Relaxed point defects in Zr5Ga2C3 (R-3m)

Each is one defect in a periodic cell, named by the atoms that it adds and removes. Nearby atoms may have rearranged, and its site needn't be the most stable one. Unless it was free, the lattice is the bulk crystal's, which may come from another functional.

One interstitial O atom (C21Ga14OZr35), relaxed in PBEsol with the lattice free:
71
Lattice="-8.2716 -2.8708 0.0181 6.6128 -5.7287 -0.0303 24.7593 -4.7301 16.7554" pbc="T T T"
C 4.97 -6.692 1.346
C -1.624 -6.692 1.356
C 1.667 -6.684 1.384
C -3.302 -3.854 1.367
C 0.036 -3.836 1.399
C 3.311 -3.839 1.389
C 1.661 -0.968 1.379
Zr 3.312 -7.701 2.5
Zr 6.617 -7.641 2.536
Zr -1.639 -4.786 2.544
Zr 5.014 -4.755 2.505
Zr 8.288 -4.784 2.537
Zr 1.668 -4.789 2.592
Zr 3.315 -1.929 2.559
Ga 4.159 -6.236 4.608
Ga 9.877 -5.773 4.846
Ga 4.99 -8.771 4.857
Ga 8.185 -8.314 4.856
Ga 6.766 -5.694 4.857
Ga 8.006 -2.975 4.867
Ga 4.966 -2.703 4.865
O 3.169 -5.636 6.098
Zr 16.512 -7.612 7.122
Zr 6.536 -7.604 7.158
Zr 9.873 -7.578 7.168
Zr 13.165 -7.602 7.174
Zr 4.859 -4.747 7.166
Zr 8.198 -4.733 7.187
Zr 11.507 -4.682 7.152
C 9.855 -9.511 8.426
C 13.176 -9.507 8.415
C 8.204 -6.651 8.421
C 11.514 -6.646 8.423
C 14.814 -6.629 8.407
C 9.865 -3.764 8.442
C 13.155 -3.763 8.424
Zr 11.52 -8.564 9.671
Zr 14.827 -8.541 9.664
Zr 18.132 -8.547 9.692
Zr 6.554 -5.691 9.679
Zr 9.866 -5.687 9.673
Zr 13.16 -5.68 9.667
Zr 16.473 -5.683 9.651
Ga 14.829 -10.472 11.903
Ga 18.129 -10.493 11.906
Ga 13.178 -7.59 11.921
Ga 16.46 -7.588 11.919
Ga 19.819 -7.586 11.907
Ga 14.824 -4.736 11.917
Ga 18.144 -4.728 11.905
Zr 19.797 -11.423 14.173
Zr 14.836 -8.563 14.191
Zr 18.145 -8.56 14.172
Zr 21.454 -8.557 14.172
Zr 24.761 -8.557 14.163
Zr 16.493 -5.691 14.19
Zr 19.803 -5.691 14.184
C 21.455 -12.383 15.333
C 19.8 -9.516 15.346
C 23.112 -9.514 15.339
C 26.421 -9.511 15.33
C 21.456 -6.649 15.349
C 24.769 -6.647 15.336
C 18.15 -6.65 15.352
Zr 21.457 -10.471 16.733
Zr 24.776 -10.468 16.736
Zr 28.073 -10.467 16.729
Zr 19.8 -7.613 16.748
Zr 23.12 -7.608 16.736
Zr 26.422 -7.605 16.742
Zr 16.503 -7.611 16.757
